Relaxed structures from a DFT study of Y on Te's site in free-standing monolayer 2H-MoTe2

They can include metastable forms and reference structures, such as a clean host or a free molecule. Learned potentials proposed many of the starting structures, and made any amorphous part.

A slab (Mo36Te71Y, charge -2, net moment 3 μB), relaxed in r2SCAN+rVV10:
108
Lattice="21.2375 0 0 -10.6187 18.3922 0 0 0 20" pbc="T T F"
Te -0.16 1.95 8
Te 17.555 1.995 8.046
Te 8.737 17.27 8.047
Te 7.223 1.948 8.187
Te 14.106 2.023 8.19
Te -1.784 5.174 8.16
Te 3.53 8.346 8.188
Te 3.5 14.292 8.221
Te 7.036 14.269 8.19
Te -8.799 17.323 8.159
Te 1.739 17.341 8.221
Te 5.235 17.327 8.181
Te 10.642 2.019 8.274
Te 8.827 5.083 8.292
Te 12.376 5.108 8.256
Te 15.918 5.107 8.251
Te -3.548 8.186 8.274
Te -0.003 8.228 8.294
Te 7.046 8.167 8.292
Te 10.601 8.163 8.297
Te 14.151 8.176 8.269
Te -5.323 11.231 8.291
Te 8.843 11.228 8.256
Te 12.387 11.231 8.269
Te -1.793 11.251 8.265
Te 1.736 11.281 8.272
Te 5.3 11.271 8.274
Te -7.072 14.289 8.274
Te -3.541 14.278 8.264
Te -0.018 14.294 8.258
Te 10.613 14.296 8.251
Te -5.265 17.34 8.295
Te -1.751 17.32 8.272
Te 3.586 1.986 8.383
Te 5.232 5.064 8.433
Te 1.744 5.178 8.383
Mo 19.273 3.041 9.795
Mo 10.504 18.233 9.795
Mo 7.045 18.372 9.898
Mo 15.887 2.992 9.971
Mo 12.416 3.055 10.041
Mo -3.516 6.11 10.022
Mo 14.141 6.126 10.046
Mo 10.607 12.247 10.046
Mo 7.085 12.289 10.041
Mo 1.763 15.323 10.039
Mo 5.28 15.294 9.996
Mo 8.765 15.326 9.971
Mo -8.854 15.356 10.023
Mo 3.497 18.381 9.996
Mo 5.652 2.811 10.114
Mo 8.878 3.01 10.08
Mo 7.099 6.141 10.095
Mo 10.613 6.096 10.071
Mo -0.099 6.207 10.08
Mo 3.492 6.554 10.114
Mo -1.787 9.24 10.07
Mo 5.277 9.249 10.08
Mo 8.817 9.207 10.071
Mo 12.388 9.195 10.07
Mo 15.917 9.18 10.074
Mo 1.792 9.272 10.087
Mo -3.543 12.259 10.075
Mo -0.033 12.278 10.068
Mo 3.513 12.3 10.055
Mo 14.14 12.258 10.074
Mo -5.28 15.288 10.07
Mo -1.771 15.289 10.068
Mo -7.065 18.267 10.08
Mo 0.02 18.349 10.055
Mo -3.463 18.373 10.087
Mo 3.348 3.976 10.178
Y 0.924 2.573 10.622
Te 17.727 1.986 11.717
Te 5.317 17.374 11.74
Te 8.815 17.423 11.717
Te 10.684 2.013 11.843
Te 14.181 2.01 11.816
Te -1.761 4.926 11.777
Te 15.941 5.047 11.78
Te 5.277 5.09 11.844
Te -3.536 8.129 11.844
Te 10.604 8.165 11.845
Te 5.316 11.311 11.844
Te -7.116 14.329 11.845
Te 3.539 14.334 11.839
Te 7.062 14.34 11.817
Te 10.573 14.346 11.78
Te 1.795 17.355 11.838
Te -9.002 17.466 11.778
Te 8.854 5.08 11.873
Te 12.403 5.089 11.851
Te -0.027 8.232 11.872
Te 7.057 8.192 11.873
Te 14.152 8.152 11.861
Te -5.325 11.229 11.86
Te 12.367 11.244 11.861
Te -1.789 11.251 11.879
Te 1.747 11.308 11.868
Te 8.839 11.261 11.851
Te -3.539 14.282 11.879
Te 0.008 14.309 11.859
Te -5.273 17.317 11.871
Te -1.722 17.315 11.868
Te 3.666 1.904 11.986
Te 7.267 1.933 11.999
Te 1.713 5.287 11.985
Te 3.539 8.392 12

A slab (Mo36Te71Y, charge -2, net moment 5 μB), relaxed in r2SCAN+rVV10:
108
Lattice="21.2375 0 0 -10.6187 18.3922 0 0 0 20" pbc="T T F"
Te -0.147 1.931 8.001
Te 17.488 1.948 7.968
Te 8.733 17.27 8.064
Te 7.207 1.959 8.218
Te 14.092 2.026 8.212
Te -1.703 5.121 8.246
Te 3.537 8.36 8.225
Te 3.491 14.295 8.235
Te 7.039 14.266 8.199
Te -8.796 17.313 8.173
Te 1.722 17.344 8.232
Te 5.212 17.306 8.173
Te 10.63 2.025 8.29
Te 8.832 5.086 8.324
Te 12.389 5.113 8.279
Te 15.947 5.106 8.252
Te -3.514 8.158 8.307
Te 7.05 8.174 8.325
Te 10.613 8.162 8.32
Te 14.175 8.167 8.304
Te 0.017 8.293 8.257
Te -5.313 11.218 8.311
Te 8.853 11.227 8.278
Te 12.399 11.223 8.293
Te -1.795 11.257 8.299
Te 1.745 11.298 8.299
Te 5.308 11.282 8.286
Te -7.067 14.281 8.299
Te -3.547 14.284 8.287
Te -0.026 14.302 8.273
Te 10.62 14.292 8.265
Te -1.765 17.328 8.299
Te -5.279 17.35 8.318
Te 3.558 2.006 8.417
Te 1.741 5.206 8.435
Te 5.231 5.076 8.467
Mo 19.184 2.864 9.767
Mo 10.515 18.235 9.806
Mo 7 18.374 9.888
Mo 15.91 2.997 9.97
Mo -3.498 6.068 10.043
Mo 5.277 15.293 10.004
Mo 8.766 15.32 9.98
Mo -8.853 15.35 10.042
Mo 3.494 18.365 10.001
Mo 5.641 2.825 10.147
Mo 8.875 3.007 10.108
Mo 12.401 3.059 10.059
Mo 7.106 6.147 10.127
Mo 10.629 6.101 10.097
Mo 14.174 6.103 10.069
Mo -0.027 6.385 10.117
Mo -5.288 9.172 10.101
Mo -1.751 9.231 10.097
Mo 8.832 9.208 10.096
Mo 12.399 9.187 10.096
Mo 1.781 9.29 10.118
Mo 5.283 9.279 10.106
Mo 10.618 12.248 10.066
Mo 14.152 12.244 10.098
Mo -3.554 12.265 10.1
Mo -0.028 12.297 10.09
Mo 3.528 12.312 10.074
Mo 7.089 12.294 10.057
Mo -5.283 15.296 10.094
Mo -1.775 15.292 10.089
Mo 1.753 15.329 10.054
Mo -7.084 18.275 10.103
Mo -3.481 18.38 10.113
Mo 0.015 18.359 10.074
Mo 3.346 4.005 10.218
Mo 3.518 6.58 10.163
Y 0.894 2.588 10.649
Te -1.628 4.817 11.705
Te 8.799 17.432 11.705
Te 17.691 1.947 11.76
Te 14.185 2.009 11.808
Te 15.976 5.023 11.811
Te 7.064 14.348 11.828
Te 10.571 14.347 11.798
Te 5.306 17.363 11.751
Te -9.012 17.46 11.799
Te 10.681 2.014 11.871
Te 5.29 5.101 11.881
Te 8.865 5.082 11.898
Te 12.419 5.087 11.874
Te -3.5 8.094 11.861
Te 14.175 8.139 11.877
Te 7.064 8.205 11.896
Te 10.616 8.165 11.874
Te -5.316 11.219 11.891
Te 12.375 11.239 11.883
Te -1.79 11.263 11.894
Te 1.758 11.336 11.89
Te 5.327 11.334 11.872
Te 8.847 11.266 11.869
Te -7.114 14.323 11.864
Te -3.543 14.289 11.902
Te 0.005 14.322 11.883
Te 3.537 14.346 11.852
Te -5.29 17.326 11.894
Te -1.73 17.322 11.886
Te 1.79 17.361 11.853
Te 3.633 1.917 12.009
Te 7.255 1.938 12.028
Te 1.743 5.343 12.021
Te -0.011 8.309 11.969
Te 3.551 8.43 12.032

A slab (Mo36Te71Y, charge -2, net moment 1 μB), relaxed in r2SCAN+rVV10:
108
Lattice="21.2375 0 0 -10.6187 18.3922 0 0 0 20" pbc="T T F"
Te -0.001 2.042 8.064
Te 3.579 2.017 8.133
Te 17.658 2.018 8.128
Te -1.768 5.154 8.129
Te 1.767 5.157 8.131
Te -8.805 17.347 8.126
Te 8.808 17.35 8.131
Te 7.084 2.046 8.244
Te 14.154 2.047 8.241
Te 5.302 5.105 8.233
Te 15.936 5.104 8.238
Te -3.543 8.176 8.243
Te 0 8.204 8.214
Te 3.545 8.177 8.243
Te -1.773 11.248 8.246
Te 1.773 11.248 8.247
Te -7.078 14.301 8.244
Te -3.533 14.298 8.247
Te 3.535 14.299 8.247
Te 7.08 14.3 8.24
Te 10.619 14.315 8.24
Te -5.283 17.356 8.216
Te -1.761 17.369 8.247
Te 1.762 17.369 8.247
Te 5.285 17.356 8.217
Te 10.62 2.046 8.262
Te 8.847 5.108 8.264
Te 12.39 5.11 8.265
Te 7.077 8.173 8.264
Te 10.619 8.174 8.272
Te 14.159 8.175 8.262
Te -5.311 11.238 8.264
Te 5.312 11.241 8.262
Te 8.851 11.241 8.265
Te 12.389 11.24 8.262
Te 0.001 14.305 8.255
Mo 0.007 0.006 9.838
Mo -1.764 3.059 9.839
Mo 1.758 3.061 9.837
Mo 14.157 0.001 10.026
Mo 17.698 0.003 9.957
Mo 15.964 3.044 10.003
Mo 5.275 3.053 10.003
Mo 8.844 3.062 10.05
Mo 12.398 3.063 10.049
Mo -3.503 6.108 10.003
Mo -0.004 6.132 9.956
Mo 3.511 6.107 10.003
Mo 7.064 6.122 10.045
Mo 14.171 6.128 10.045
Mo -5.304 9.189 10.05
Mo -1.765 9.198 10.026
Mo 1.767 9.198 10.025
Mo 5.304 9.194 10.049
Mo -3.536 12.263 10.046
Mo 0 12.258 10.042
Mo 3.537 12.263 10.046
Mo 7.082 12.271 10.049
Mo 10.623 12.274 10.045
Mo -5.304 15.328 10.027
Mo -1.773 15.328 10.042
Mo 1.774 15.329 10.042
Mo 5.31 15.326 10.026
Mo -8.849 15.371 10.004
Mo 8.848 15.368 10.003
Mo -7.082 18.386 9.958
Mo -3.538 18.39 10.026
Mo 0 18.389 10.046
Mo 10.616 6.127 10.058
Mo 8.844 9.196 10.058
Mo 12.393 9.198 10.058
Mo -7.083 12.269 10.05
Te 3.418 2.03 11.746
Te -1.698 5.009 11.75
Te 1.697 5.012 11.746
Te 8.899 17.484 11.747
Te 7.039 2.044 11.814
Te 10.621 2.042 11.837
Te 14.199 2.043 11.817
Te 17.819 2.031 11.751
Te 5.269 5.086 11.806
Te 8.835 5.103 11.841
Te 12.402 5.105 11.84
Te 15.969 5.086 11.8
Te -3.516 8.138 11.814
Te 0.001 8.142 11.791
Te 3.519 8.139 11.813
Te 7.067 8.165 11.841
Te 10.619 8.174 11.846
Te 14.169 8.167 11.843
Te -5.308 11.24 11.836
Te -1.768 11.229 11.831
Te 1.769 11.229 11.831
Te 5.309 11.242 11.837
Te 8.852 11.253 11.84
Te 12.387 11.252 11.843
Te -7.098 14.341 11.815
Te -3.547 14.311 11.832
Te 0.001 14.305 11.829
Te 3.548 14.312 11.831
Te 7.1 14.341 11.817
Te 10.619 14.352 11.8
Te -5.337 17.387 11.791
Te -1.779 17.374 11.831
Te 1.78 17.375 11.831
Te 5.338 17.387 11.788
Te -8.897 17.48 11.755
Y 0.005 2.041 11.936

A slab (Mo36Te71Y, charge -2, net moment 1 μB), relaxed in r2SCAN+rVV10:
108
Lattice="21.2375 0 0 -10.6187 18.3922 0 0 0 20" pbc="T T F"
Te 3.652 1.996 8.097
Te 17.577 1.99 8.095
Te 7.132 2.021 8.244
Te 14.103 2.019 8.247
Te -1.773 5.194 8.176
Te 1.779 5.199 8.169
Te -8.806 17.343 8.159
Te 8.802 17.343 8.162
Te 10.618 2.029 8.318
Te 5.294 5.08 8.339
Te 8.85 5.106 8.29
Te 12.388 5.104 8.292
Te 15.946 5.076 8.342
Te -3.548 8.202 8.272
Te 0.002 8.215 8.303
Te 3.55 8.207 8.273
Te 7.078 8.176 8.296
Te 10.619 8.177 8.334
Te 14.161 8.173 8.296
Te -5.311 11.243 8.33
Te 5.311 11.246 8.333
Te 8.85 11.248 8.301
Te 12.386 11.247 8.3
Te -1.77 11.252 8.292
Te 1.772 11.254 8.292
Te -7.064 14.29 8.266
Te -3.53 14.297 8.28
Te 0 14.3 8.316
Te 3.53 14.298 8.283
Te 7.062 14.292 8.269
Te 10.617 14.345 8.349
Te -1.756 17.349 8.273
Te 1.756 17.349 8.275
Te -5.304 17.364 8.327
Te 5.301 17.362 8.332
Te -0.004 2.107 8.583
Mo 2.135 3.192 9.924
Mo 19.091 3.183 9.924
Mo 3.467 0.062 10.022
Mo 17.767 0.062 10.026
Mo 5.343 2.923 10.044
Mo 15.893 2.919 10.048
Mo 0.009 6.135 10.037
Mo 10.618 18.149 9.963
Mo 7.139 0.017 10.071
Mo 14.096 0.016 10.075
Mo 8.833 3.062 10.087
Mo 12.402 3.061 10.089
Mo 7.105 6.14 10.086
Mo 10.619 6.101 10.097
Mo 14.135 6.138 10.087
Mo -3.469 6.182 10.059
Mo 3.472 6.186 10.058
Mo -1.796 9.222 10.086
Mo 1.796 9.225 10.087
Mo 5.31 9.179 10.1
Mo 8.825 9.212 10.103
Mo 12.413 9.211 10.102
Mo 15.929 9.177 10.099
Mo 0 12.249 10.096
Mo 10.619 12.247 10.097
Mo -3.517 12.281 10.097
Mo 3.516 12.282 10.1
Mo 7.1 12.287 10.102
Mo 14.138 12.285 10.099
Mo -5.305 15.272 10.079
Mo -1.787 15.331 10.09
Mo 1.785 15.331 10.093
Mo 5.303 15.271 10.084
Mo -8.757 15.388 10.063
Mo 8.755 15.389 10.066
Mo -0.001 18.347 10.088
Y -0.007 2.203 11.695
Te 5.274 5.059 11.787
Te 15.965 5.058 11.789
Te 0.001 8.168 11.839
Te 10.619 14.374 11.805
Te -5.339 17.393 11.788
Te 5.337 17.392 11.792
Te 3.52 2.032 11.893
Te 7.091 2.021 11.895
Te 10.617 2.028 11.861
Te 14.143 2.021 11.899
Te 17.712 2.029 11.901
Te -1.721 5.061 11.853
Te 1.729 5.065 11.858
Te 8.84 5.099 11.891
Te 12.397 5.099 11.892
Te -3.531 8.166 11.896
Te 3.532 8.169 11.896
Te 7.072 8.162 11.899
Te 10.619 8.172 11.869
Te 14.166 8.161 11.898
Te -5.309 11.244 11.869
Te -1.769 11.24 11.896
Te 1.768 11.242 11.898
Te 5.309 11.245 11.872
Te 8.853 11.253 11.903
Te 12.386 11.253 11.901
Te -7.077 14.324 11.901
Te -3.54 14.31 11.898
Te -0.002 14.306 11.871
Te 3.537 14.311 11.902
Te 7.077 14.325 11.905
Te -1.771 17.36 11.893
Te 1.767 17.36 11.896
Te -8.872 17.453 11.876
Te 8.872 17.454 11.878

A slab (Mo36Te71Y, charge +2, net moment 1 μB), relaxed in HSE06:
108
Lattice="21.0747 0 0 -10.5374 18.2512 0 0 0 20" pbc="T T F"
Te -0.002 2.029 7.899
Te 1.774 5.087 8.047
Te 8.774 17.213 8.047
Te 3.518 2.035 8.095
Te 17.568 2.049 8.086
Te -1.772 5.056 8.083
Te -8.783 17.228 8.093
Te 7.019 2.046 8.177
Te 10.537 2.04 8.189
Te 14.052 2.046 8.167
Te 5.275 5.079 8.168
Te 8.783 5.077 8.189
Te 12.29 5.078 8.187
Te 15.799 5.074 8.172
Te -3.527 8.101 8.167
Te -0.004 8.114 8.154
Te 3.525 8.105 8.169
Te 7.033 8.114 8.182
Te 10.537 8.112 8.193
Te 14.041 8.112 8.186
Te -5.279 11.148 8.189
Te 8.783 11.146 8.182
Te 12.288 11.148 8.188
Te -1.766 11.154 8.168
Te 1.759 11.155 8.164
Te 5.275 11.15 8.185
Te -7.042 14.192 8.176
Te -3.522 14.195 8.174
Te -0.004 14.199 8.177
Te 3.513 14.194 8.164
Te 7.037 14.188 8.169
Te 10.533 14.186 8.167
Te -5.267 17.237 8.154
Te -1.761 17.247 8.175
Te 1.751 17.247 8.169
Te 5.265 17.241 8.154
Mo -0.063 0.107 9.772
Mo -1.623 2.97 9.799
Mo 1.628 3.045 9.774
Mo 3.475 0.022 9.899
Mo 14.058 0.019 9.948
Mo 17.635 0.034 9.879
Mo 15.854 3.036 9.941
Mo 5.226 3.058 9.945
Mo -3.482 6.046 9.941
Mo 0.007 6.002 9.878
Mo 3.474 6.04 9.938
Mo -1.769 9.11 9.948
Mo 1.763 9.113 9.946
Mo 5.283 15.211 9.946
Mo 12.259 15.238 9.944
Mo 8.801 15.264 9.937
Mo 7.004 0.013 9.957
Mo 10.535 0.005 9.967
Mo 8.77 3.051 9.976
Mo 12.309 3.052 9.974
Mo 7.018 6.089 9.975
Mo 10.537 6.085 9.984
Mo 14.052 6.083 9.975
Mo 5.271 9.112 9.971
Mo 8.78 9.126 9.982
Mo 12.292 9.126 9.983
Mo 15.805 9.108 9.974
Mo -3.517 12.167 9.966
Mo -0.002 12.157 9.957
Mo 3.51 12.169 9.961
Mo 7.038 12.172 9.971
Mo 10.53 12.171 9.974
Mo 14.037 12.172 9.975
Mo -5.29 15.221 9.956
Mo -1.769 15.217 9.962
Mo 1.765 15.217 9.957
Te 3.384 2.037 11.678
Te 6.989 2.039 11.744
Te 14.089 2.034 11.745
Te 17.702 2.021 11.68
Te -1.68 4.955 11.682
Te 1.677 4.971 11.701
Te 5.246 5.072 11.743
Te 15.828 5.058 11.74
Te -3.498 8.076 11.744
Te -0.003 8.054 11.693
Te 3.496 8.079 11.736
Te -1.757 11.139 11.745
Te 1.754 11.14 11.744
Te -7.052 14.221 11.743
Te -3.527 14.204 11.749
Te 0 14.196 11.74
Te 3.523 14.205 11.744
Te 7.046 14.226 11.736
Te 10.525 14.215 11.743
Te -1.77 17.247 11.749
Te 1.769 17.246 11.746
Te -8.851 17.342 11.678
Te -5.309 17.261 11.724
Te 5.317 17.269 11.694
Te 8.828 17.355 11.7
Te 10.54 2.032 11.757
Te 8.774 5.073 11.77
Te 12.299 5.07 11.771
Te 7.02 8.113 11.771
Te 10.536 8.113 11.774
Te 14.053 8.108 11.771
Te -5.27 11.15 11.756
Te 5.266 11.155 11.751
Te 8.779 11.158 11.771
Te 12.288 11.159 11.77
Y 0.199 1.907 12.101

A slab (Mo36Te71Y, charge +2, net moment 1 μB), relaxed in HSE06:
108
Lattice="21.0747 0 0 -10.5374 18.2512 0 0 0 20" pbc="T T F"
Te -0.002 2.03 7.899
Te 3.524 2.044 8.057
Te 17.529 2.028 8.057
Te 1.763 5.048 8.118
Te -1.77 5.096 8.069
Te -8.795 17.224 8.065
Te 8.808 17.243 8.114
Te 7.025 2.045 8.169
Te 10.535 2.037 8.188
Te 14.046 2.041 8.174
Te 5.274 5.072 8.179
Te 8.783 5.078 8.189
Te 12.285 5.077 8.186
Te 15.792 5.076 8.164
Te -3.526 8.107 8.175
Te 0.006 8.113 8.161
Te 3.523 8.092 8.188
Te 7.029 8.11 8.199
Te 10.533 8.114 8.198
Te 14.039 8.114 8.187
Te -1.758 11.148 8.176
Te 1.767 11.146 8.184
Te 5.28 11.147 8.201
Te 8.784 11.15 8.198
Te 12.287 11.148 8.188
Te -5.278 11.151 8.188
Te -7.041 14.187 8.167
Te -3.513 14.188 8.167
Te 0.005 14.191 8.182
Te 3.523 14.188 8.182
Te 7.046 14.194 8.184
Te 10.537 14.19 8.178
Te -5.266 17.235 8.154
Te -1.75 17.24 8.166
Te 1.759 17.24 8.174
Te 5.27 17.231 8.16
Mo 0.078 0.157 9.801
Mo 1.676 2.89 9.796
Mo -1.697 2.989 9.758
Mo 3.433 0.049 9.871
Mo 7.02 0.016 9.945
Mo 17.612 0.037 9.894
Mo 5.21 3.024 9.943
Mo 15.851 3.046 9.938
Mo -0.005 6.032 9.9
Mo 17.573 6.044 9.938
Mo -5.286 15.206 9.945
Mo -8.795 15.267 9.942
Mo 10.538 0 9.966
Mo 14.065 0.011 9.955
Mo 8.767 3.052 9.975
Mo 12.3 3.051 9.974
Mo 3.498 6.035 9.958
Mo 7.023 6.074 9.983
Mo 10.535 6.085 9.986
Mo 14.049 6.082 9.973
Mo -1.757 9.105 9.957
Mo 1.759 9.102 9.965
Mo 5.268 9.109 9.988
Mo 8.782 9.125 9.992
Mo 12.291 9.127 9.986
Mo 15.801 9.116 9.974
Mo -3.514 12.166 9.966
Mo 0.001 12.155 9.967
Mo 3.518 12.164 9.978
Mo 7.039 12.177 9.987
Mo 10.543 12.174 9.982
Mo 14.034 12.176 9.974
Mo -1.765 15.214 9.959
Mo 1.767 15.214 9.966
Mo 5.291 15.215 9.962
Mo 8.812 15.25 9.955
Te 3.387 1.999 11.706
Te 6.988 2.028 11.742
Te 14.083 2.037 11.74
Te 17.677 2.026 11.691
Te 1.684 4.927 11.679
Te -1.705 4.971 11.684
Te 15.816 5.06 11.742
Te -3.506 8.078 11.741
Te -0.001 8.06 11.724
Te -7.045 14.228 11.743
Te -3.525 14.204 11.745
Te -0.002 14.196 11.746
Te 10.55 14.223 11.749
Te -1.77 17.243 11.746
Te -5.321 17.267 11.685
Te 5.316 17.265 11.716
Te -8.821 17.362 11.7
Te 8.867 17.374 11.677
Te 10.535 2.028 11.756
Te 5.255 5.044 11.751
Te 8.779 5.066 11.777
Te 12.297 5.069 11.772
Te 3.499 8.07 11.757
Te 7.023 8.103 11.78
Te 10.538 8.111 11.78
Te 14.051 8.108 11.771
Te -1.757 11.137 11.752
Te 1.756 11.137 11.757
Te -5.272 11.156 11.756
Te 5.273 11.152 11.769
Te 8.787 11.16 11.779
Te 12.295 11.158 11.776
Te 3.526 14.204 11.756
Te 7.054 14.23 11.756
Te 1.77 17.245 11.751
Y -0.14 2.176 12.101

A slab (Mo36Te71Y, charge +1), relaxed in HSE06:
108
Lattice="21.0747 0 0 -10.5374 18.2512 0 0 0 20" pbc="T T F"
Te -0.001 2.029 7.946
Te -1.772 5.091 8.065
Te 1.77 5.091 8.067
Te -8.747 17.203 8.084
Te 8.744 17.203 8.084
Te 3.465 2.042 8.169
Te 7 2.045 8.213
Te 10.535 2.04 8.223
Te 14.07 2.044 8.211
Te 17.607 2.042 8.167
Te 5.262 5.065 8.201
Te 8.775 5.067 8.224
Te 12.295 5.067 8.222
Te 15.809 5.065 8.198
Te -3.528 8.108 8.179
Te -0.001 8.136 8.156
Te 3.525 8.108 8.182
Te 7.027 8.102 8.206
Te 10.535 8.098 8.213
Te 14.042 8.103 8.203
Te -5.274 11.147 8.195
Te 5.271 11.147 8.198
Te 8.779 11.137 8.201
Te 12.29 11.137 8.199
Te -1.764 11.169 8.176
Te 1.761 11.168 8.178
Te -7.034 14.185 8.193
Te -3.516 14.201 8.188
Te -0.002 14.21 8.194
Te 3.513 14.2 8.19
Te 7.03 14.185 8.194
Te 10.535 14.172 8.163
Te -5.262 17.241 8.171
Te 5.258 17.24 8.171
Te -1.76 17.255 8.208
Te 1.756 17.254 8.207
Mo -0.001 0.033 9.774
Mo -1.552 3.117 9.826
Mo 1.549 3.116 9.828
Mo -0.001 6.027 9.879
Mo 8.819 15.223 9.948
Mo 12.252 15.223 9.947
Mo -7.065 18.227 9.923
Mo 7.061 18.228 9.922
Mo 6.999 0.011 9.987
Mo 10.536 0.009 10
Mo 14.072 0.012 9.986
Mo 8.762 3.042 10.01
Mo 12.309 3.042 10.009
Mo 5.215 3.053 9.983
Mo 15.856 3.054 9.98
Mo -3.464 6.054 9.954
Mo 3.46 6.054 9.957
Mo 7.006 6.084 10.002
Mo 10.535 6.08 10.01
Mo 14.065 6.084 9.999
Mo -1.768 9.127 9.951
Mo 1.764 9.127 9.953
Mo 5.267 9.114 9.987
Mo 8.78 9.116 9.999
Mo 12.291 9.116 9.997
Mo 15.804 9.114 9.983
Mo -3.517 12.171 9.976
Mo -0.002 12.168 9.969
Mo 3.513 12.171 9.978
Mo 7.028 12.159 9.985
Mo 10.535 12.165 9.982
Mo 14.043 12.159 9.983
Mo -5.278 15.222 9.97
Mo -1.765 15.215 9.983
Mo 1.762 15.215 9.984
Mo 5.274 15.222 9.971
Te 3.319 2.034 11.678
Te 17.75 2.035 11.676
Te -1.66 5.015 11.729
Te 1.656 5.015 11.731
Te -3.493 8.089 11.749
Te -0.003 8.075 11.697
Te -7.052 14.213 11.742
Te 7.049 14.214 11.744
Te -8.84 17.305 11.703
Te -5.31 17.252 11.75
Te 5.307 17.253 11.75
Te 8.837 17.306 11.703
Te 6.971 2.034 11.78
Te 10.536 2.031 11.792
Te 14.1 2.034 11.778
Te 5.223 5.07 11.77
Te 8.766 5.07 11.795
Te 12.306 5.07 11.793
Te 15.848 5.07 11.766
Te 3.488 8.089 11.752
Te 7.014 8.111 11.789
Te 10.536 8.109 11.793
Te 14.057 8.111 11.785
Te -1.757 11.146 11.754
Te 1.752 11.147 11.755
Te -5.267 11.151 11.767
Te 5.263 11.152 11.77
Te 8.781 11.153 11.778
Te 12.291 11.153 11.777
Te -3.527 14.201 11.764
Te -0.002 14.195 11.762
Te 3.523 14.202 11.766
Te 10.536 14.197 11.758
Te -1.773 17.244 11.774
Te 1.77 17.244 11.774
Y -0.001 1.755 12.054

A slab (Mo36Te71Y, net moment 1 μB), relaxed in HSE06:
108
Lattice="21.0747 0 0 -10.5374 18.2512 0 0 0 20" pbc="T T F"
Te -0.002 2.027 8.005
Te 3.517 2.023 8.143
Te 17.556 2.015 8.133
Te -1.752 5.101 8.112
Te 1.765 5.124 8.097
Te -8.757 17.216 8.122
Te 8.736 17.197 8.097
Te 7.017 2.038 8.222
Te 10.538 2.034 8.233
Te 14.056 2.034 8.217
Te 5.27 5.071 8.206
Te 8.783 5.07 8.232
Te 12.299 5.068 8.233
Te 15.816 5.063 8.213
Te -3.516 8.11 8.211
Te 3.522 8.116 8.211
Te 7.029 8.11 8.227
Te 10.541 8.105 8.234
Te 14.052 8.106 8.229
Te 0.001 8.151 8.177
Te 8.783 11.144 8.225
Te 12.294 11.145 8.227
Te -5.272 11.151 8.226
Te -1.763 11.167 8.212
Te 1.758 11.169 8.208
Te 5.27 11.152 8.223
Te -7.034 14.191 8.218
Te -3.516 14.197 8.216
Te -0.005 14.204 8.219
Te 3.505 14.193 8.21
Te 7.026 14.183 8.214
Te 10.536 14.184 8.199
Te -5.26 17.234 8.193
Te -1.758 17.245 8.221
Te 1.748 17.243 8.219
Te 5.245 17.225 8.186
Mo 21.033 0.023 9.81
Mo -1.668 3.03 9.831
Mo 1.669 3.08 9.824
Mo 0.022 6.092 9.92
Mo -7.043 18.248 9.941
Mo 7.044 18.224 9.929
Mo 7.011 0.005 9.999
Mo 10.534 0.003 10.013
Mo 14.055 0.002 9.995
Mo 8.773 3.044 10.018
Mo 12.306 3.041 10.017
Mo 15.846 3.032 9.981
Mo 5.231 3.051 9.983
Mo -3.48 6.059 9.976
Mo 3.491 6.06 9.973
Mo 7.018 6.082 10.012
Mo 10.541 6.08 10.022
Mo 14.064 6.076 10.013
Mo -5.263 9.118 10.011
Mo -1.755 9.129 9.987
Mo 1.755 9.135 9.984
Mo 5.27 9.122 10.009
Mo 8.784 9.121 10.018
Mo 12.297 9.12 10.019
Mo -3.516 12.173 10.007
Mo -0.001 12.171 10.001
Mo 3.511 12.172 10.004
Mo 7.029 12.164 10.009
Mo 10.536 12.168 10.008
Mo 14.045 12.167 10.012
Mo -5.276 15.219 9.995
Mo -1.764 15.215 10.007
Mo 1.757 15.213 10.004
Mo 5.265 15.21 9.989
Mo 8.799 15.231 9.971
Mo 12.265 15.229 9.976
Te 3.379 2.033 11.711
Te 17.699 2.005 11.708
Te -1.664 4.99 11.715
Te 1.684 5.004 11.729
Te 0.003 8.093 11.748
Te -8.843 17.326 11.717
Te 8.819 17.32 11.727
Te 6.984 2.035 11.782
Te 10.538 2.029 11.8
Te 14.092 2.028 11.783
Te 5.239 5.065 11.778
Te 8.773 5.068 11.804
Te 12.308 5.065 11.805
Te 15.846 5.052 11.775
Te -3.49 8.082 11.775
Te 3.495 8.087 11.769
Te 7.019 8.108 11.802
Te 10.54 8.109 11.808
Te 14.062 8.104 11.803
Te -1.756 11.149 11.786
Te -5.267 11.152 11.796
Te 1.754 11.151 11.786
Te 5.266 11.154 11.794
Te 8.782 11.156 11.8
Te 12.292 11.156 11.801
Te -7.05 14.221 11.774
Te -3.525 14.204 11.791
Te -0.003 14.199 11.788
Te 3.518 14.201 11.789
Te 7.042 14.219 11.769
Te 10.531 14.212 11.776
Te -1.771 17.245 11.793
Te 1.764 17.242 11.791
Te 5.296 17.248 11.756
Te -5.304 17.256 11.765
Y 0.083 1.911 11.995
